Relaxed surfaces of LaAsO4 (I41/a)

Miller indices refer to the conventional cell with roughly a = 5.2 Å, c = 11.8 Å. A slab's termination, or an adsorbate's site, needn't be the most stable one. Unless it was free, the lattice is the bulk crystal's, which may come from another functional.

A (001) slab (4 As, 4 La and 16 O atoms), relaxed in r2SCAN:
24
Lattice="5.1891 0 0 0 5.1891 0 0 0 26.3686" pbc="T T F"
O 3.415 2.705 7.864
O 1.774 5.079 7.864
As 2.595 3.892 8.729
La 0 1.297 8.765
O 1.354 3.128 9.647
O 3.835 4.655 9.647
O 1.318 0.611 10.802
O 3.871 1.984 10.802
As 2.595 1.297 11.691
La 0 3.892 11.702
O 3.264 0.033 12.601
O 1.925 2.561 12.601
O 0.669 0.033 13.768
O 4.52 2.561 13.768
As 0 1.297 14.677
La 2.595 3.892 14.667
O 3.913 0.611 15.566
O 1.276 1.984 15.566
O 3.948 3.128 16.722
O 1.241 4.655 16.722
La 2.595 1.297 17.604
As 0 3.892 17.639
O 0.821 2.705 18.505
O 4.368 5.079 18.505

A (112) slab (8 As, 8 La and 32 O atoms), relaxed in r2SCAN:
48
Lattice="6.9832 0 0 0 7.3385 0 0 0 27.9663" pbc="T T F"
O 6.09 4.175 7.957
O 4.767 6.838 8.07
O 3.463 2.019 8.532
O 2.474 4.675 8.7
As 5.899 5.674 8.681
La 5.882 1.721 8.84
O 0.254 6.767 8.752
As 2.569 3.174 9.396
La 2.713 6.881 9.458
O 1.048 2.436 9.69
O 5.234 5.309 10.197
O 4.656 0.738 10.68
O 3.202 3.269 10.976
O 0.96 0.335 11.486
O 2.893 6.017 11.745
As 4.88 0.981 12.337
O 0.439 4.952 12.311
O 5.895 2.351 12.371
La 1.352 2.623 12.433
La 4.848 4.661 12.361
As 1.384 6.357 12.461
O 3.441 1.407 13.128
O 5.493 6.963 13.126
O 2.892 4.169 13.89
O 1.435 6.839 14.076
O 0.886 2.262 14.839
O 5.816 4.045 14.84
La 2.974 1.046 15.534
As 2.943 4.65 15.506
O 5.415 1.318 15.595
As 6.43 2.688 15.629
La 6.461 6.347 15.605
O 3.887 6.056 15.656
O 1.434 4.99 16.221
O 3.367 3.335 16.48
O 1.125 0.4 16.99
O 6.654 2.931 17.287
O 6.076 5.699 17.769
O 3.279 1.233 18.276
La 1.614 4.127 18.508
As 1.758 0.495 18.57
La 5.427 1.948 19.126
O 4.072 4.241 19.214
As 5.411 5.334 19.286
O 1.853 6.333 19.267
O 0.864 1.65 19.434
O 6.543 4.169 19.896
O 5.22 6.833 20.009

A (114) slab (10 As, 10 La and 40 O atoms), relaxed in r2SCAN:
60
Lattice="7.3385 0 0 3.6692 9.4422 0 0 0 29.164" pbc="T T F"
O 7.802 8.205 8.105
As 6.703 8.093 9.38
La 9.912 8.261 9.383
O 5.236 9.009 9.412
O 3.326 1.874 9.559
O 6.294 6.504 9.708
O 6.101 1.22 9.916
O 2.871 6.064 10.108
O 5.208 3.724 10.373
La 1.195 1.815 10.545
As 4.719 2.131 10.467
O 7.834 8.608 10.59
O 2.173 3.783 11.64
As 2.597 5.438 11.643
La 6.255 5.313 11.728
O 10.586 8.505 11.797
O 4.268 1.651 12.061
O 8.586 6.256 12.253
O 6.972 2.925 12.372
O 5.924 7.69 12.429
O 1.477 0.776 12.658
O 3.96 5.559 12.655
As 4.584 8.61 12.835
La 8.238 8.683 12.895
As 6.505 2.51 13.94
La 2.823 2.599 13.929
O 6.062 0.884 14.126
O 5.125 3.441 14.337
O 6.795 5.6 14.267
O 4.117 8.118 14.382
O 3.222 0.246 14.782
O 2.214 4.923 14.827
O 7.882 2.765 14.896
O 8.615 7.48 15.038
La 4.516 5.766 15.235
As 8.172 5.854 15.224
La 10.109 9.124 16.269
As 6.424 9.197 16.329
O 3.379 2.805 16.509
O 5.861 7.589 16.506
O 1.414 0.675 16.735
O 7.705 5.439 16.792
O 6.091 2.109 16.911
O 3.07 6.714 17.103
La 8.422 3.051 17.436
O 7.761 9.302 17.367
As 4.742 2.926 17.521
O 5.166 4.581 17.524
La 6.144 6.55 18.619
O 10.512 9.199 18.574
As 2.619 6.233 18.697
O 2.131 4.641 18.791
O 4.468 2.3 19.056
O 8.576 7.145 19.248
O 1.045 1.86 19.456
O 4.012 6.491 19.605
La 4.765 0.104 19.781
As 0.636 0.272 19.784
O 5.771 8.797 19.752
O 6.875 0.16 21.059

A (101) slab (6 As, 6 La and 24 O atoms), relaxed in r2SCAN:
36
Lattice="5.1891 0 0 -2.5945 6.4833 0 0 0 28.7175" pbc="T T F"
O -0.361 1.932 7.817
La 1.213 0.127 8.087
O 3.428 4.321 8.087
O 0.776 5.61 8.641
As 3.862 2.874 8.829
O 2.436 1.961 9.151
O 0.093 0.257 10.115
As 1.315 5.725 10.216
O -0.614 3.191 10.355
O 1.943 4.369 11.014
O 0.057 6.31 11.187
La 1.303 2.01 11.394
La -1.3 4.717 12.556
O -0.027 0.382 12.819
O 3.25 2.308 12.966
O 0.632 3.374 13.417
As 3.893 0.96 13.774
O 0.013 6.363 14.02
O 2.581 4.781 14.697
As 1.296 3.7 14.944
O 4.557 1.286 15.3
O 1.939 2.352 15.751
O 0.027 4.278 15.899
La -1.294 6.427 16.161
La 3.886 2.651 17.324
O 2.537 4.834 17.53
O 3.246 0.291 17.704
O 0.614 1.469 18.362
As 1.28 5.419 18.501
O -0.093 4.403 18.603
O 2.753 2.699 19.566
As 1.327 1.786 19.888
O 1.819 5.533 20.077
O 1.761 0.339 20.63
La -1.213 4.533 20.631
O 0.361 2.728 20.901
